Relaxed crystal structures

ScPtGe2As5 (P4/nmm), relaxed in r2SCAN+rVV10:
{"group": "P4/nmm", "origin": 2, "cell": {"a": 3.654, "c": 26.39}, "sites": [["Sc", "2c", 0.25, 0.25, 0.085], ["Pt", "2c", 0.25, 0.25, 0.555], ["Ge", "2c", 0.25, 0.25, 0.3266], ["Ge", "2c", 0.25, 0.25, 0.7881], ["As", "2a", 0.75, 0.25, 0], ["As", "2c", 0.25, 0.25, 0.233], ["As", "2c", 0.25, 0.25, 0.4611], ["As", "2c", 0.25, 0.25, 0.6493], ["As", "2c", 0.25, 0.25, 0.8797]]}

ScPtGe2As5 (P3m1), relaxed in r2SCAN+rVV10:
{"group": "P3m1", "cell": {"a": 3.851, "c": 15.598}, "sites": [["As", "1a", 0, 0, 0], ["Sc", "1b", "1/3", "2/3", 0.1087], ["As", "1c", "2/3", "1/3", 0.2003], ["Ge", "1c", "2/3", "1/3", 0.3525], ["As", "1b", "1/3", "2/3", 0.4226], ["Pt", "1c", "2/3", "1/3", 0.9208], ["As", "1b", "1/3", "2/3", 0.849], ["Ge", "1b", "1/3", "2/3", 0.6917], ["As", "1c", "2/3", "1/3", 0.622]]}

PtAs2 (R-3m), relaxed in r2SCAN+rVV10:
{"group": "R-3m", "cell": {"a": 3.92, "c": 13.765}, "sites": [["Pt", "3a", 0, 0, 0], ["As", "6c", 0, 0, 0.4125]]}

ScPtGe2As5 (P21/m), relaxed in r2SCAN+rVV10:
{"group": "P2_1/m", "cell": {"a": 8.396, "b": 3.862, "c": 12.768, "beta": 103.48}, "sites": [["Sc", "2e", 0.1826, 0.25, 0.1093], ["Pt", "2e", 0.692, 0.75, 0.09], ["As", "2e", 0.5168, 0.25, 0.1131], ["As", "2e", 0.8584, 0.25, 0.0504], ["As", "2e", 0.1493, 0.75, 0.2463], ["Ge", "2e", 0.8691, 0.75, 0.2747], ["As", "2e", 0.8281, 0.25, 0.3885], ["Ge", "2e", 0.5303, 0.25, 0.3149], ["As", "2e", 0.4019, 0.75, 0.387]]}

ScPtGe3As9 (Pm), relaxed in r2SCAN+rVV10:
{"group": "Pm", "cell": {"a": 8.103, "b": 3.834, "c": 10.925, "beta": 111.25}, "sites": [["Sc", "1a", 0, 0, 0], ["Pt", "1b", 0.4975, 0.5, -0.003], ["As", "1a", 0.3448, 0, 0.0563], ["As", "1a", 0.6515, 0, 0.9393], ["As", "1b", 0.0231, 0.5, 0.1795], ["As", "1b", 0.9606, 0.5, 0.8132], ["Ge", "1b", 0.7432, 0.5, 0.2188], ["As", "1b", 0.2388, 0.5, 0.7728], ["As", "1a", 0.7564, 0, 0.3683], ["As", "1a", 0.2305, 0, 0.6189], ["Ge", "1a", 0.4339, 0, 0.2929], ["Ge", "1a", 0.5576, 0, 0.7027], ["As", "1b", 0.3004, 0.5, 0.3689], ["As", "1b", 0.6843, 0.5, 0.621]]}

ScPtGe2As5 (P-1), relaxed in r2SCAN+rVV10:
{"group": "P-1", "cell": {"a": 7.745, "b": 3.812, "c": 52.49, "alpha": 91.19, "beta": 90.47, "gamma": 90.11}, "sites": [["Pt", "2i", 0.761, 0.0269, 0.0985], ["Pt", "2i", 0.261, 0.5269, 0.0985], ["As", "2i", 0.0725, 0.0298, 0.1103], ["As", "2i", 0.4495, 0.024, 0.0867], ["As", "2i", 0.7134, 0.5353, 0.1287], ["As", "2i", 0.8085, 0.5185, 0.0684], ["Ge", "2i", 0.4071, 0.539, 0.1408], ["Ge", "2i", 0.1149, 0.5148, 0.0563], ["As", "2i", 0.3646, 0.0475, 0.1705], ["As", "2i", 0.1574, 0.0064, 0.0265], ["Ge", "2i", 0.0644, 0.0429, 0.1564], ["Ge", "2i", 0.4576, 0.0109, 0.0407], ["As", "2i", 0.8822, 0.546, 0.169], ["As", "2i", 0.64, 0.5078, 0.028], ["Pt", "2i", 0.2826, 0.0794, 0.2953], ["Pt", "2i", 0.7833, 0.583, 0.2957], ["As", "2i", 0.594, 0.0844, 0.3073], ["As", "2i", 0.9718, 0.0795, 0.2836], ["As", "2i", 0.2404, 0.5869, 0.3256], ["As", "2i", 0.3302, 0.5715, 0.2652], ["Ge", "2i", 0.9356, 0.5992, 0.3375], ["Ge", "2i", 0.6372, 0.5681, 0.2533], ["As", "2i", 0.8891, 0.1124, 0.3669], ["As", "2i", 0.6797, 0.0597, 0.2236], ["Ge", "2i", 0.5894, 0.0977, 0.3533], ["Ge", "2i", 0.9803, 0.0652, 0.2375], ["As", "2i", 0.4099, 0.5983, 0.3666], ["As", "2i", 0.1626, 0.5621, 0.2248], ["Sc", "2i", 0.8746, 0.2242, 0.4224], ["Sc", "2i", 0.3702, 0.2348, 0.4236], ["As", "2i", 0.1222, 0.7286, 0.4213], ["As", "2i", 0.6216, 0.7268, 0.4204], ["As", "2i", 0.8731, 0.2424, 0.4741], ["As", "2i", 0.3741, 0.2432, 0.4744], ["Sc", "2i", 0.1228, 0.7431, 0.4737], ["Sc", "2i", 0.6242, 0.7421, 0.4735]]}

ScPtGe2As5 (P1), relaxed in r2SCAN+rVV10:
{"group": "P1", "cell": {"a": 7.733, "b": 3.804, "c": 53.156, "alpha": 90.61, "beta": 90.43, "gamma": 89.86}, "sites": [["Pt", "1a", 0.3124, 0, 0.0358], ["Pt", "1a", 0.8125, 0.5, 0.036], ["Pt", "1a", 0.9249, 0.0112, 0.1069], ["Pt", "1a", 0.4244, 0.5111, 0.1065], ["Pt", "1a", 0.7039, -0.0112, 0.9651], ["Pt", "1a", 0.2039, 0.4888, 0.9649], ["Pt", "1a", 0.0915, -0.0224, 0.894], ["Pt", "1a", 0.592, 0.4777, 0.8944], ["As", "1a", 0.0031, -0.0024, 0.0233], ["As", "1a", 0.6222, 0.0024, 0.0486], ["As", "1a", 0.3562, 0.4954, 0.0061], ["As", "1a", 0.2706, 0.5046, 0.0655], ["As", "1a", 0.2351, 0.0136, 0.1189], ["As", "1a", 0.6141, 0.0087, 0.0944], ["As", "1a", 0.8786, 0.5159, 0.1367], ["As", "1a", 0.9664, 0.5066, 0.0771], ["Ge", "1a", 0.5722, 0.5172, 0.1479], ["As", "1a", 0.5275, 0.0216, 0.1772], ["Ge", "1a", 0.225, 0.0203, 0.1644], ["As", "1a", 0.0426, 0.5229, 0.1771], ["As", "1a", 1.0133, -0.0087, 0.9776], ["As", "1a", 0.3941, -0.0136, 0.9524], ["As", "1a", 0.6601, 0.4934, 0.9948], ["As", "1a", 0.7458, 0.4842, 0.9354], ["As", "1a", 0.7814, -0.0247, 0.882], ["As", "1a", 0.4023, -0.0199, 0.9065], ["As", "1a", 0.1379, 0.4729, 0.8642], ["As", "1a", 0.05, 0.4822, 0.9239], ["Ge", "1a", 0.4441, 0.4714, 0.853], ["As", "1a", 0.4891, -0.0331, 0.8237], ["Ge", "1a", 0.7916, -0.0313, 0.8365], ["As", "1a", 0.9738, 0.4663, 0.8239], ["Ge", "1a", 0.5539, 0.0412, 0.2914], ["Ge", "1a", 0.5384, 0.0349, 0.2459], ["As", "1a", 0.7347, 0.5423, 0.3044], ["As", "1a", 0.356, 0.5339, 0.2334], ["As", "1a", 0.2508, 0.0438, 0.3031], ["As", "1a", 0.8415, 0.0324, 0.2343], ["Ge", "1a", 0.8914, 0.5365, 0.2634], ["Ge", "1a", 0.1977, 0.5396, 0.2742], ["Ge", "1a", 0.4601, -0.044, 0.7104], ["Ge", "1a", 0.4731, -0.0394, 0.7558], ["As", "1a", 0.282, 0.4577, 0.6972], ["As", "1a", 0.6579, 0.4598, 0.7676], ["As", "1a", 0.7587, -0.0641, 0.6978], ["As", "1a", 0.1688, -0.0333, 0.7673], ["Ge", "1a", 0.1204, 0.4632, 0.7381], ["Ge", "1a", 0.8159, 0.446, 0.7266], ["Ge", "1a", 0.2884, 0.051, 0.4197], ["Ge", "1a", 0.2745, 0.0463, 0.3744], ["As", "1a", 0.4667, 0.5493, 0.4328], ["As", "1a", 0.0907, 0.547, 0.3622], ["As", "1a", 0.9895, 0.0708, 0.4321], ["As", "1a", 0.579, 0.0398, 0.3629], ["Ge", "1a", 0.6286, 0.5434, 0.392], ["Ge", "1a", 0.9337, 0.5607, 0.4032], ["Sc", "1a", 0.4973, 0.2508, 0.4894], ["Sc", "1a", 0.9936, 0.2375, 0.4888], ["As", "1a", 0.2451, 0.7412, 0.4865], ["As", "1a", 0.7454, 0.7439, 0.487], ["As", "1a", 0.4982, 0.2506, 0.5396], ["As", "1a", 0.9988, 0.2498, 0.5395], ["Sc", "1a", 0.2481, 0.7494, 0.5389], ["Sc", "1a", 0.7489, 0.7506, 0.539], ["Sc", "1a", 0.5015, 0.2582, 0.5912], ["Sc", "1a", 1.0007, 0.257, 0.5911], ["As", "1a", 0.2514, 0.7571, 0.5904], ["As", "1a", 0.7508, 0.7578, 0.5905], ["As", "1a", 0.5045, 0.2665, 0.6435], ["As", "1a", 1.0041, 0.2637, 0.643], ["Sc", "1a", 0.2523, 0.7568, 0.6407], ["Sc", "1a", 0.7559, 0.7703, 0.6413]]}

ScPtGe2As5 (C2/m), relaxed in r2SCAN+rVV10:
{"group": "C2/m", "cell": {"a": 104.826, "b": 3.801, "c": 7.707, "beta": 91.93}, "sites": [["Sc", "4i", 0.2101, 0, 0.1066], ["Sc", "4i", 0.21, 0, 0.6075], ["Sc", "4i", 0.2629, 0, 0.1309], ["Sc", "4i", 0.2629, 0, 0.6309], ["Pt", "4i", 0.0181, 0, 0.2058], ["Pt", "4i", 0.0539, 0, 0.6134], ["Pt", "4i", 0.446, 0, 0.8873], ["Pt", "4i", 0.4821, 0, 0.2943], ["Ge", "4i", 0.0749, 0, 0.4773], ["Ge", "4i", 0.1333, 0, 0.1962], ["Ge", "4i", 0.139, 0, 0.8936], ["Ge", "4i", 0.3137, 0, 0.1529], ["Ge", "4i", 0.3135, 0, 0.6555], ["Ge", "4i", 0.3523, 0, 0.457], ["Ge", "4i", 0.3754, 0, 0.4561], ["Ge", "4i", 0.4166, 0, 0.1712], ["As", "4i", 0.0028, 0, 0.6537], ["As", "4i", 0.033, 0, 0.7556], ["As", "4i", 0.0389, 0, 0.0633], ["As", "4i", 0.0692, 0, 0.1671], ["As", "4i", 0.0898, 0, 0.0156], ["As", "4i", 0.1183, 0, 0.7236], ["As", "4i", 0.1541, 0, 0.3649], ["As", "4i", 0.1834, 0, 0.5967], ["As", "4i", 0.1835, 0, 0.0934], ["As", "4i", 0.2368, 0, 0.1191], ["As", "4i", 0.2368, 0, 0.6189], ["As", "4i", 0.2891, 0, 0.1429], ["As", "4i", 0.2891, 0, 0.6425], ["As", "4i", 0.3463, 0, 0.1511], ["As", "4i", 0.3815, 0, 0.763], ["As", "4i", 0.4103, 0, 0.4712], ["As", "4i", 0.4397, 0, 0.1939], ["As", "4i", 0.4523, 0, 0.5798], ["As", "4i", 0.4755, 0, 0.6004], ["As", "4i", 0.4884, 0, 0.9886]]}

ScPtGe2As5 (P-1), relaxed in r2SCAN+rVV10:
{"group": "P-1", "cell": {"a": 7.739, "b": 3.808, "c": 53.066, "alpha": 91.05, "beta": 89.33, "gamma": 90.12}, "sites": [["Pt", "2i", 0.5596, 0.0705, 0.2978], ["Pt", "2i", 0.0603, 0.5747, 0.2976], ["Pt", "2i", 0.9546, 0.0544, 0.2267], ["Pt", "2i", 0.4551, 0.5546, 0.2271], ["As", "2i", 0.8685, 0.0754, 0.3097], ["As", "2i", 0.2508, 0.0713, 0.2852], ["As", "2i", 0.5116, 0.5769, 0.3276], ["As", "2i", 0.6045, 0.5638, 0.2681], ["Ge", "2i", 0.2059, 0.5899, 0.339], ["As", "2i", 0.1536, 0.1031, 0.3681], ["Ge", "2i", 0.8555, 0.0867, 0.3551], ["As", "2i", 0.6741, 0.5864, 0.3683], ["As", "2i", 0.6459, 0.052, 0.2147], ["As", "2i", 0.2642, 0.0573, 0.2392], ["As", "2i", 0.005, 0.547, 0.1968], ["As", "2i", 0.9107, 0.5616, 0.2564], ["Ge", "2i", 0.3127, 0.5441, 0.1857], ["As", "2i", 0.3613, 0.0368, 0.1564], ["Ge", "2i", 0.6623, 0.0403, 0.1691], ["As", "2i", 0.8461, 0.5377, 0.1564], ["Ge", "2i", 0.3623, 0.0214, 0.0874], ["Ge", "2i", 0.3531, 0.0095, 0.0418], ["As", "2i", 0.5426, 0.5253, 0.1], ["As", "2i", 0.174, 0.5056, 0.0289], ["As", "2i", 0.0579, 0.0239, 0.099], ["As", "2i", 0.6577, 0.0071, 0.0302], ["Ge", "2i", 0.7066, 0.5146, 0.0592], ["Ge", "2i", 0.0117, 0.5164, 0.0699], ["Sc", "2i", 0.1349, 0.2265, 0.4233], ["Sc", "2i", 0.6305, 0.2382, 0.4243], ["As", "2i", 0.3825, 0.7315, 0.4221], ["As", "2i", 0.8824, 0.7296, 0.4213], ["As", "2i", 0.1267, 0.2434, 0.4744], ["As", "2i", 0.6275, 0.2441, 0.4745], ["Sc", "2i", 0.3763, 0.7436, 0.4739], ["Sc", "2i", 0.8778, 0.7434, 0.4739]]}

ScPtGe2As5 (P-1), relaxed in r2SCAN+rVV10:
{"group": "P-1", "cell": {"a": 3.805, "b": 7.737, "c": 26.519, "alpha": 96.57, "beta": 91.65, "gamma": 90.2}, "sites": [["Sc", "2i", 0.2344, 0.1078, 0.4528], ["Sc", "2i", 0.243, 0.6, 0.4493], ["Pt", "2i", 0.2103, 0.4144, 0.8039], ["Pt", "2i", 0.2928, 0.0861, 0.1953], ["Ge", "2i", 0.1972, 0.5316, 0.7206], ["Ge", "2i", 0.2248, 0.3014, 0.8877], ["Ge", "2i", 0.2668, 0.3386, 0.0797], ["Ge", "2i", 0.3152, 0.8285, 0.3112], ["As", "2i", 0.176, 0.9805, 0.6622], ["As", "2i", 0.1936, 0.8465, 0.7442], ["As", "2i", 0.2202, 0.9851, 0.8648], ["As", "2i", 0.2394, 0.854, 0.9459], ["As", "2i", 0.2604, 0.1474, 0.5558], ["As", "2i", 0.263, 0.6299, 0.0533], ["As", "2i", 0.2623, 0.6482, 0.553], ["As", "2i", 0.2844, 0.3868, 0.1717], ["As", "2i", 0.2968, 0.785, 0.2195], ["As", "2i", 0.3105, 0.5396, 0.3381]]}
